Relaxed structures from a DFT study of interstitial H at the coincidence interface of tetragonal MoSi2(110) with Si-terminated 3C-SiC(111)

They can include metastable forms and reference structures, such as a clean host or a free molecule. Learned potentials proposed many of the starting structures, and made any amorphous part.

A periodic cell (C36HMo24Si84), relaxed in r2SCAN with the first 30 atoms held:
145
Lattice="9.0347 0 0 4.4959 7.8367 0 -0.4958 0.0552 24.0466" pbc="T T T"
Si 1.462 2.623 20.817
Si 4.448 2.596 20.824
Si 2.939 5.212 20.77
Si 4.48 7.847 20.835
Si 7.48 7.832 20.814
Si 10.461 7.825 20.773
Si 7.458 2.603 20.939
Si 5.952 5.205 20.933
Si 8.965 5.215 20.911
C 11.989 6.964 21.324
C 2.941 1.724 21.387
C 5.919 1.68 21.503
C 4.384 4.33 21.497
C 7.455 4.339 21.492
C 10.521 4.354 21.494
C 8.992 6.992 21.493
C 9.02 1.738 21.565
C 5.98 6.989 21.563
Si 11.907 6.914 23.203
Si 2.877 1.684 23.277
Si 9.576 2.962 23.502
Mo 2.838 4.301 23.549
Si 7.32 6.858 23.499
Mo 5.127 0.347 23.55
Mo 0.604 0.367 23.583
Si 7.329 1.659 23.645
Si 5.136 2.99 23.623
Si 5.071 5.556 23.643
Mo 7.377 4.29 23.733
Si 9.638 5.598 23.667
Si 2.209 0.945 1.702
Si 2.237 3.564 1.733
Si 4.485 7.496 1.707
Si 8.991 7.503 1.732
Si 6.726 0.923 1.767
Mo 4.473 2.257 1.778
Mo 8.999 2.261 1.81
Si 6.741 3.569 1.825
Si 4.437 4.873 1.767
Si 8.99 4.872 1.821
Mo 6.729 6.18 1.809
Mo 11.251 6.181 1.806
Mo 1.101 0.294 4.04
Mo 5.616 0.297 4.036
Si 3.362 1.605 4.009
Si 7.888 1.606 4.026
Si 5.591 2.895 4.022
Si 10.119 2.899 4.029
Mo 3.347 4.208 4.04
Si 5.613 5.525 4.022
Si 10.141 5.529 4.019
Si 7.848 6.821 4.025
Si 12.368 6.82 4.028
Mo 7.866 4.213 4.065
Si 2.213 0.933 6.282
Si 6.744 0.938 6.283
Mo 4.487 2.243 6.282
Mo 9.004 2.247 6.306
Si 2.228 3.558 6.295
Si 6.757 3.56 6.306
Si 8.988 4.849 6.31
Si 4.466 4.85 6.285
Mo 6.734 6.163 6.301
Mo 11.248 6.168 6.283
Si 4.486 7.478 6.281
Si 8.999 7.475 6.275
Mo 5.647 0.269 8.521
Si 3.351 1.586 8.504
Si 5.62 2.897 8.532
Mo 3.336 4.206 8.521
Si 7.856 6.797 8.541
Si 12.396 6.816 8.513
Mo 1.095 0.278 8.564
Si 7.897 1.595 8.586
Si 10.107 2.87 8.619
Mo 7.878 4.191 8.596
Si 5.62 5.515 8.57
Si 10.136 5.498 8.582
Mo 4.492 2.25 10.621
Si 4.475 4.837 10.737
Mo 11.264 6.115 10.725
Si 8.976 7.495 10.689
Si 2.267 0.917 10.776
Si 6.692 0.912 10.777
Si 2.269 3.509 10.84
Mo 6.728 6.166 10.784
Mo 9.021 2.2 10.929
Si 6.703 3.545 10.87
Si 4.482 7.414 10.899
Si 8.983 4.851 10.963
H 10.478 6.051 12.214
Si 4.448 2.597 13.125
Si 2.911 5.276 13.219
Si 6.009 5.28 13.215
Si 7.391 7.767 13.199
Si 10.491 7.842 13.235
Si -0.041 0.037 13.329
Si 1.41 2.634 13.255
Si 7.495 2.662 13.28
Si 8.947 5.172 13.308
C 2.933 1.716 13.81
C 4.456 4.369 13.797
C 8.956 6.965 13.833
C 5.978 1.757 13.86
C 10.485 4.356 13.936
C 11.983 7.002 13.936
C 8.972 1.77 13.97
C 7.449 4.367 13.977
C 5.924 6.982 13.978
Si 2.946 1.734 15.728
Si 4.459 4.363 15.735
Si 5.977 1.753 15.772
Si 8.978 1.761 15.848
Si 7.46 4.359 15.831
Si 10.477 4.351 15.8
Si 5.945 6.976 15.833
Si 8.959 6.968 15.763
Si 11.982 6.984 15.816
C 1.459 0.885 16.438
C 4.458 0.876 16.377
C 7.472 0.885 16.45
C 2.96 3.471 16.382
C 5.952 3.489 16.436
C 4.446 6.09 16.434
C 7.462 6.101 16.448
C 10.463 6.099 16.408
C 8.969 3.498 16.473
Si 1.461 0.878 18.312
Si 4.46 0.869 18.277
Si 7.477 0.875 18.329
Si 2.955 3.475 18.278
Si 5.96 3.483 18.341
Si 4.45 6.091 18.317
Si 7.459 6.084 18.344
Si 10.46 6.091 18.295
Si 8.959 3.488 18.357
C 1.442 2.618 18.941
C 4.455 2.604 18.935
C 2.937 5.214 18.896
C 4.461 7.843 18.946
C 7.458 7.827 18.937
C 10.458 7.833 18.901
C 7.462 2.596 19.009
C 5.94 5.227 19
C 8.973 5.229 18.995

A periodic cell (C36HMo24Si84), relaxed in r2SCAN with the first 30 atoms held:
145
Lattice="9.0347 0 0 4.4959 7.8367 0 -0.4958 0.0552 24.0466" pbc="T T T"
Si 1.462 2.623 20.817
Si 4.448 2.596 20.824
Si 2.939 5.212 20.77
Si 4.48 7.847 20.835
Si 7.48 7.832 20.814
Si 10.461 7.825 20.773
Si 7.458 2.603 20.939
Si 5.952 5.205 20.933
Si 8.965 5.215 20.911
C 11.989 6.964 21.324
C 2.941 1.724 21.387
C 5.919 1.68 21.503
C 4.384 4.33 21.497
C 7.455 4.339 21.492
C 10.521 4.354 21.494
C 8.992 6.992 21.493
C 9.02 1.738 21.565
C 5.98 6.989 21.563
Si 11.907 6.914 23.203
Si 2.877 1.684 23.277
Si 9.576 2.962 23.502
Mo 2.838 4.301 23.549
Si 7.32 6.858 23.499
Mo 5.127 0.347 23.55
Mo 0.604 0.367 23.583
Si 7.329 1.659 23.645
Si 5.136 2.99 23.623
Si 5.071 5.556 23.643
Mo 7.377 4.29 23.733
Si 9.638 5.598 23.667
Si 2.204 0.956 1.703
Si 2.232 3.575 1.732
Si 4.481 7.507 1.708
Si 8.986 7.514 1.731
Si 6.722 0.935 1.768
Mo 4.469 2.268 1.779
Mo 8.995 2.272 1.81
Si 6.736 3.581 1.825
Si 4.433 4.885 1.767
Si 8.986 4.884 1.822
Mo 6.724 6.191 1.809
Mo 11.247 6.194 1.807
Mo 1.091 0.315 4.042
Mo 5.607 0.318 4.037
Si 3.352 1.626 4.01
Si 7.879 1.628 4.027
Si 5.582 2.917 4.021
Si 10.111 2.921 4.029
Mo 3.339 4.231 4.039
Si 5.604 5.549 4.024
Si 10.133 5.552 4.024
Si 7.839 6.843 4.024
Si 12.361 6.843 4.029
Mo 7.858 4.235 4.064
Si 2.198 0.964 6.284
Si 6.731 0.968 6.282
Mo 4.473 2.276 6.277
Mo 8.993 2.277 6.305
Si 2.216 3.591 6.293
Si 6.747 3.593 6.3
Si 4.45 4.885 6.284
Si 8.977 4.884 6.308
Mo 6.72 6.197 6.301
Mo 11.236 6.2 6.286
Si 4.468 7.508 6.296
Si 8.986 7.507 6.278
Mo 5.617 0.324 8.51
Si 3.332 1.629 8.504
Si 5.601 2.941 8.514
Mo 3.324 4.244 8.517
Si 5.597 5.554 8.549
Si 7.842 6.839 8.548
Mo 1.074 0.321 8.577
Si 7.883 1.638 8.573
Si 10.096 2.922 8.614
Mo 7.869 4.243 8.589
Si 10.129 5.56 8.583
Si 12.355 6.846 8.588
Mo 4.472 2.306 10.608
Si 4.462 4.892 10.744
Si 8.996 7.564 10.714
Si 2.252 0.971 10.782
Si 6.683 0.978 10.76
Si 2.285 3.571 10.848
Si 6.676 3.556 10.803
Mo 6.697 6.201 10.782
Mo 11.23 6.197 10.759
Mo 9 2.283 10.906
Si 9.079 4.856 10.94
Si 4.466 7.464 10.935
H 7.837 5.558 11.927
Si 4.464 2.571 13.117
Si 2.919 5.238 13.195
Si 6.006 5.264 13.235
Si 7.392 7.76 13.219
Si 10.498 7.778 13.192
Si 1.411 2.599 13.25
Si 7.515 2.633 13.266
Si 9.014 5.152 13.342
Si 4.452 7.838 13.335
C 2.944 1.7 13.815
C 5.991 1.714 13.825
C 4.467 4.342 13.8
C 8.959 6.938 13.838
C 10.514 4.316 13.949
C 11.984 6.959 13.935
C 8.978 1.735 13.976
C 7.472 4.348 13.958
C 5.932 6.962 13.988
Si 2.952 1.719 15.732
Si 5.984 1.726 15.75
Si 4.465 4.344 15.735
Si 8.982 1.739 15.848
Si 7.466 4.34 15.822
Si 10.487 4.329 15.812
Si 8.959 6.949 15.766
Si 5.95 6.958 15.842
Si 11.982 6.957 15.815
C 1.465 0.869 16.441
C 4.464 0.859 16.373
C 7.475 0.863 16.444
C 2.969 3.454 16.39
C 5.96 3.464 16.422
C 4.449 6.071 16.436
C 10.464 6.08 16.411
C 8.972 3.479 16.471
C 7.465 6.08 16.451
Si 1.464 0.868 18.314
Si 4.464 0.859 18.274
Si 7.478 0.863 18.325
Si 2.959 3.465 18.282
Si 5.964 3.47 18.334
Si 4.452 6.08 18.318
Si 7.461 6.071 18.345
Si 10.462 6.08 18.298
Si 8.961 3.478 18.356
C 1.444 2.61 18.941
C 4.458 2.595 18.934
C 2.939 5.205 18.898
C 4.463 7.833 18.945
C 7.461 7.818 18.936
C 10.459 7.824 18.901
C 7.464 2.585 19.007
C 5.942 5.215 18.998
C 8.975 5.219 18.996

A slab (C36HMo24Si84, net moment 7.6 μB), relaxed in r2SCAN with the first 30 atoms held:
145
Lattice="9.0347 0 0 4.4959 7.8367 0 0 0 34.61" pbc="T T F"
Si 11.976 5.209 14.015
Si 10.463 7.821 14.015
Si 9.02 0.008 14.079
Si 4.449 2.593 14.068
Si 10.499 2.619 14.06
Si 7.482 7.828 14.06
Si 7.46 2.6 14.18
Si 5.953 5.201 14.18
Si 8.967 5.21 14.155
C 2.943 1.721 14.632
C 11.991 6.961 14.568
C 5.921 1.676 14.744
C 4.386 4.327 14.744
C 7.457 4.336 14.736
C 10.523 4.35 14.737
C 8.995 6.988 14.737
C 9.022 1.736 14.808
C 5.981 6.987 14.808
Si 11.908 6.913 16.448
Si 2.877 1.683 16.521
Si 9.576 2.962 16.745
Si 7.32 6.857 16.745
Mo 5.128 0.347 16.794
Mo 0.604 0.366 16.828
Mo 2.838 4.3 16.794
Si 7.329 1.659 16.888
Si 5.136 2.991 16.867
Si 5.072 5.556 16.888
Si 9.637 5.598 16.912
Mo 7.377 4.289 16.978
H 4.483 2.614 4.983
Si 4.468 2.605 6.47
Si 7.474 2.604 6.517
Si 10.487 2.602 6.504
Si 5.963 5.212 6.518
Si 8.971 5.213 6.508
Si 11.988 5.211 6.524
Si 7.461 7.826 6.503
Si 10.471 7.831 6.522
Si 13.486 7.828 6.511
C 2.967 1.735 7.111
C 5.964 1.738 7.136
C 8.983 1.733 7.133
C 4.461 4.333 7.136
C 7.47 4.343 7.143
C 10.477 4.341 7.131
C 5.958 6.955 7.132
C 8.965 6.953 7.132
C 11.98 6.956 7.131
Si 2.959 1.731 9.005
Si 5.971 1.734 9.033
Si 8.982 1.734 9.034
Si 4.462 4.341 9.033
Si 7.467 4.341 9.043
Si 10.475 4.338 9.032
Si 5.959 6.954 9.033
Si 8.961 6.952 9.031
Si 11.979 6.955 9.034
C 1.46 0.862 9.65
C 4.46 0.86 9.648
C 2.951 3.465 9.648
C 7.48 0.861 9.661
C 5.968 3.473 9.686
C 8.97 3.471 9.679
C 4.455 6.084 9.661
C 7.46 6.078 9.679
C 10.469 6.08 9.65
Si 1.461 0.863 11.541
Si 4.463 0.859 11.535
Si 2.951 3.469 11.535
Si 10.466 6.078 11.54
Si 7.482 0.861 11.557
Si 5.969 3.474 11.59
Si 8.961 3.473 11.583
Si 4.456 6.087 11.557
Si 7.457 6.069 11.583
C 11.978 5.209 12.14
C 10.464 7.823 12.14
C 4.457 2.598 12.179
C 7.468 2.582 12.243
C 10.475 2.604 12.177
C 5.941 5.217 12.243
C 8.975 5.215 12.227
C 7.457 7.815 12.177
C 13.498 7.835 12.181
Si 1.711 1.007 18.997
Si 10.774 3.627 19.027
Si 8.493 7.566 19.027
Si 13.023 7.559 19.003
Si 6.228 0.986 19.063
Mo 3.976 2.32 19.076
Mo 8.501 2.323 19.105
Si 6.242 3.632 19.12
Si 3.94 4.937 19.063
Si 8.492 4.935 19.116
Mo 6.231 6.243 19.105
Mo 10.753 6.245 19.102
Mo 0.602 0.366 21.341
Mo 5.116 0.367 21.341
Si 2.863 1.675 21.312
Si 7.386 1.676 21.323
Si 5.09 2.965 21.324
Si 9.621 2.97 21.325
Mo 2.849 4.281 21.342
Si 5.114 5.598 21.323
Si 9.642 5.601 21.319
Si 7.349 6.893 21.325
Si 11.871 6.893 21.328
Mo 7.366 4.283 21.362
Si 1.722 1.014 23.586
Si 6.24 1.015 23.588
Mo 3.983 2.324 23.599
Mo 8.502 2.325 23.599
Si 6.244 3.633 23.596
Si 10.764 3.634 23.59
Si 3.97 4.933 23.588
Si 8.491 4.935 23.596
Mo 6.233 6.244 23.599
Mo 10.752 6.245 23.599
Si 8.494 7.554 23.59
Si 13.014 7.555 23.59
Mo 0.603 0.366 25.842
Mo 5.12 0.366 25.842
Mo 2.85 4.285 25.842
Mo 7.367 4.284 25.843
Si 2.873 1.681 25.874
Si 7.391 1.681 25.875
Si 5.095 2.968 25.874
Si 9.614 2.969 25.874
Si 5.121 5.6 25.875
Si 9.64 5.601 25.876
Si 7.344 6.888 25.874
Si 11.862 6.888 25.874
Mo 3.985 2.325 28.034
Mo 8.503 2.325 28.035
Mo 6.233 6.244 28.035
Mo 10.751 6.244 28.035
Si 1.702 1.003 28.109
Si 6.22 1.003 28.108
Si 6.267 3.647 28.108
Si 10.785 3.647 28.108
Si 3.95 4.921 28.109
Si 8.467 4.921 28.109
Si 8.515 7.566 28.108
Si 13.033 7.566 28.107

A slab (C36HMo24Si84, net moment 8.6 μB), relaxed in r2SCAN with the first 30 atoms held:
145
Lattice="9.0347 0 0 4.4959 7.8367 0 0 0 34.61" pbc="T T F"
Si 11.976 5.209 14.015
Si 10.463 7.821 14.015
Si 9.02 0.008 14.079
Si 4.449 2.593 14.068
Si 10.499 2.619 14.06
Si 7.482 7.828 14.06
Si 7.46 2.6 14.18
Si 5.953 5.201 14.18
Si 8.967 5.21 14.155
C 2.943 1.721 14.632
C 11.991 6.961 14.568
C 5.921 1.676 14.744
C 4.386 4.327 14.744
C 7.457 4.336 14.736
C 10.523 4.35 14.737
C 8.995 6.988 14.737
C 9.022 1.736 14.808
C 5.981 6.987 14.808
Si 11.908 6.913 16.448
Si 2.877 1.683 16.521
Si 9.576 2.962 16.745
Si 7.32 6.857 16.745
Mo 5.128 0.347 16.794
Mo 0.604 0.366 16.828
Mo 2.838 4.3 16.794
Si 7.329 1.659 16.888
Si 5.136 2.991 16.867
Si 5.072 5.556 16.888
Si 9.637 5.598 16.912
Mo 7.377 4.289 16.978
Si 4.469 2.605 6.505
Si 7.476 2.604 6.509
Si 10.484 2.603 6.497
Si 5.964 5.213 6.509
Si 8.971 5.212 6.506
Si 11.987 5.212 6.515
Si 7.46 7.823 6.497
Si 10.472 7.828 6.515
Si 13.486 7.827 6.512
C 2.959 1.73 7.111
C 5.972 1.733 7.138
C 8.983 1.733 7.132
C 4.46 4.343 7.138
C 7.469 4.342 7.14
C 10.478 4.34 7.128
C 5.958 6.954 7.132
C 8.965 6.954 7.128
C 11.98 6.955 7.132
Si 2.959 1.73 9.01
Si 5.972 1.734 9.038
Si 8.982 1.734 9.032
Si 4.462 4.343 9.038
Si 7.467 4.341 9.039
Si 10.474 4.339 9.028
Si 5.959 6.953 9.032
Si 8.961 6.951 9.028
Si 11.979 6.955 9.033
C 4.46 0.86 9.647
C 2.951 3.466 9.647
C 10.469 6.08 9.649
C 1.459 0.862 9.651
C 7.481 0.861 9.663
C 5.968 3.473 9.685
C 8.97 3.472 9.678
C 4.455 6.086 9.663
C 7.46 6.077 9.678
Si 1.461 0.863 11.542
Si 4.463 0.858 11.535
Si 2.951 3.469 11.535
Si 10.466 6.078 11.539
Si 7.483 0.861 11.558
Si 5.969 3.474 11.591
Si 8.961 3.474 11.582
Si 4.456 6.087 11.558
Si 7.458 6.069 11.582
C 11.978 5.209 12.14
C 10.464 7.823 12.14
C 4.457 2.598 12.178
C 7.468 2.582 12.243
C 10.475 2.604 12.176
C 5.941 5.218 12.242
C 8.975 5.215 12.227
C 7.457 7.815 12.176
C 13.499 7.835 12.183
Si 1.71 1.007 18.999
Si 10.774 3.627 19.027
Si 8.492 7.566 19.027
Si 13.023 7.559 19.005
Si 6.228 0.986 19.062
Mo 3.976 2.319 19.075
Mo 8.501 2.323 19.102
Si 6.242 3.632 19.121
Si 3.939 4.936 19.062
Si 8.491 4.935 19.117
Mo 6.23 6.243 19.101
Mo 10.752 6.244 19.102
Mo 0.602 0.362 21.338
Mo 5.114 0.366 21.341
Si 2.861 1.674 21.312
Si 7.386 1.676 21.324
Si 5.088 2.964 21.323
Si 9.618 2.968 21.326
Mo 2.848 4.28 21.34
Si 5.113 5.598 21.322
Si 9.64 5.601 21.319
Si 7.347 6.891 21.325
Si 11.87 6.892 21.328
Mo 7.363 4.285 21.359
Si 1.716 1.015 23.587
Si 6.237 1.013 23.587
Mo 3.98 2.322 23.6
Mo 8.5 2.324 23.589
Si 6.245 3.63 23.598
Si 10.762 3.634 23.589
Si 3.969 4.932 23.587
Si 8.488 4.93 23.597
Mo 6.23 6.242 23.602
Mo 10.75 6.243 23.6
Si 8.491 7.552 23.589
Si 13.012 7.557 23.591
Mo 0.596 0.372 25.85
Mo 5.113 0.362 25.836
Mo 2.851 4.285 25.836
Si 2.87 1.68 25.877
Si 7.38 1.675 25.871
Si 5.092 2.966 25.878
Si 9.619 2.972 25.87
Mo 7.369 4.276 25.85
Si 5.118 5.598 25.87
Si 9.637 5.599 25.879
Si 7.342 6.886 25.87
Si 11.859 6.886 25.877
Mo 3.981 2.324 28.041
Mo 6.23 6.242 28.027
Mo 10.748 6.242 28.042
Si 1.696 0.995 28.117
Si 6.22 1.004 28.101
Mo 8.499 2.324 28.088
Si 10.778 3.644 28.101
Si 6.268 3.652 28.117
Si 3.944 4.918 28.109
Si 8.457 4.92 28.119
Si 8.516 7.566 28.108
Si 13.037 7.564 28.116
H 8.499 2.319 29.838

A slab (C36HMo24Si84, net moment 8.6 μB), relaxed in r2SCAN with the first 30 atoms held:
145
Lattice="9.0347 0 0 4.4959 7.8367 0 0 0 34.61" pbc="T T F"
Si 11.976 5.209 14.015
Si 10.463 7.821 14.015
Si 9.02 0.008 14.079
Si 4.449 2.593 14.068
Si 10.499 2.619 14.06
Si 7.482 7.828 14.06
Si 7.46 2.6 14.18
Si 5.953 5.201 14.18
Si 8.967 5.21 14.155
C 2.943 1.721 14.632
C 11.991 6.961 14.568
C 5.921 1.676 14.744
C 4.386 4.327 14.744
C 7.457 4.336 14.736
C 10.523 4.35 14.737
C 8.995 6.988 14.737
C 9.022 1.736 14.808
C 5.981 6.987 14.808
Si 11.908 6.913 16.448
Si 2.877 1.683 16.521
Si 9.576 2.962 16.745
Si 7.32 6.857 16.745
Mo 5.128 0.347 16.794
Mo 0.604 0.366 16.828
Mo 2.838 4.3 16.794
Si 7.329 1.659 16.888
Si 5.136 2.991 16.867
Si 5.072 5.556 16.888
Si 9.637 5.598 16.912
Mo 7.377 4.289 16.978
Si 4.469 2.605 6.505
Si 7.476 2.604 6.509
Si 10.484 2.603 6.497
Si 5.964 5.213 6.509
Si 8.971 5.212 6.506
Si 11.987 5.212 6.515
Si 7.46 7.823 6.497
Si 10.472 7.828 6.515
Si 13.486 7.827 6.512
C 2.959 1.73 7.111
C 5.972 1.733 7.138
C 8.983 1.733 7.132
C 4.46 4.343 7.138
C 7.469 4.342 7.14
C 10.478 4.34 7.128
C 5.958 6.954 7.132
C 8.965 6.954 7.128
C 11.98 6.955 7.132
Si 2.959 1.73 9.01
Si 5.972 1.734 9.038
Si 8.982 1.734 9.032
Si 4.462 4.342 9.038
Si 7.467 4.341 9.039
Si 10.474 4.339 9.028
Si 5.959 6.953 9.032
Si 8.961 6.951 9.028
Si 11.979 6.955 9.033
C 4.46 0.86 9.647
C 2.951 3.466 9.647
C 10.468 6.08 9.649
C 1.459 0.862 9.651
C 7.481 0.861 9.663
C 5.968 3.473 9.685
C 8.97 3.472 9.678
C 4.455 6.086 9.663
C 7.46 6.077 9.678
Si 1.461 0.863 11.542
Si 4.463 0.858 11.535
Si 2.951 3.469 11.535
Si 10.466 6.078 11.539
Si 7.483 0.861 11.558
Si 5.969 3.474 11.591
Si 8.961 3.473 11.582
Si 4.456 6.087 11.558
Si 7.458 6.069 11.582
C 11.978 5.209 12.14
C 10.464 7.822 12.14
C 4.457 2.598 12.178
C 7.468 2.582 12.242
C 10.475 2.604 12.176
C 5.942 5.217 12.242
C 8.975 5.215 12.226
C 7.457 7.815 12.176
C 13.499 7.835 12.183
Si 1.71 1.007 18.998
Si 10.774 3.626 19.029
Si 8.492 7.565 19.029
Si 13.022 7.558 19.003
Si 6.227 0.985 19.064
Mo 3.975 2.319 19.074
Mo 8.5 2.322 19.104
Si 6.241 3.631 19.12
Si 3.938 4.936 19.064
Si 8.491 4.934 19.117
Mo 6.23 6.242 19.104
Mo 10.752 6.243 19.099
Mo 0.599 0.364 21.341
Mo 5.115 0.362 21.339
Si 2.862 1.674 21.313
Si 7.383 1.673 21.323
Si 5.086 2.962 21.325
Si 9.618 2.968 21.326
Mo 2.845 4.281 21.339
Si 5.111 5.596 21.323
Si 9.64 5.6 21.319
Si 7.346 6.891 21.326
Si 11.868 6.89 21.327
Mo 7.363 4.281 21.361
Si 1.717 1.011 23.585
Si 6.232 1.014 23.59
Mo 3.978 2.321 23.589
Mo 8.498 2.322 23.601
Si 6.24 3.631 23.596
Si 10.763 3.63 23.592
Si 3.966 4.927 23.59
Si 8.488 4.932 23.595
Mo 6.229 6.241 23.601
Mo 10.748 6.242 23.602
Si 8.491 7.555 23.592
Si 13.01 7.552 23.589
Mo 0.594 0.361 25.837
Mo 5.111 0.37 25.85
Mo 2.849 4.274 25.85
Mo 7.366 4.283 25.838
Si 2.86 1.673 25.87
Si 7.386 1.679 25.878
Si 5.098 2.97 25.871
Si 9.609 2.965 25.878
Si 5.117 5.597 25.878
Si 9.634 5.597 25.872
Si 7.339 6.885 25.878
Si 11.858 6.885 25.87
Mo 8.498 2.321 28.042
Mo 6.228 6.24 28.042
Mo 10.745 6.241 28.028
Si 1.701 1.002 28.101
Si 6.211 0.993 28.119
Mo 3.979 2.323 28.089
Si 6.259 3.641 28.101
Si 10.784 3.651 28.118
Si 3.937 4.918 28.119
Si 8.459 4.916 28.11
Si 8.518 7.563 28.118
Si 13.031 7.564 28.108
H 3.981 2.326 29.84
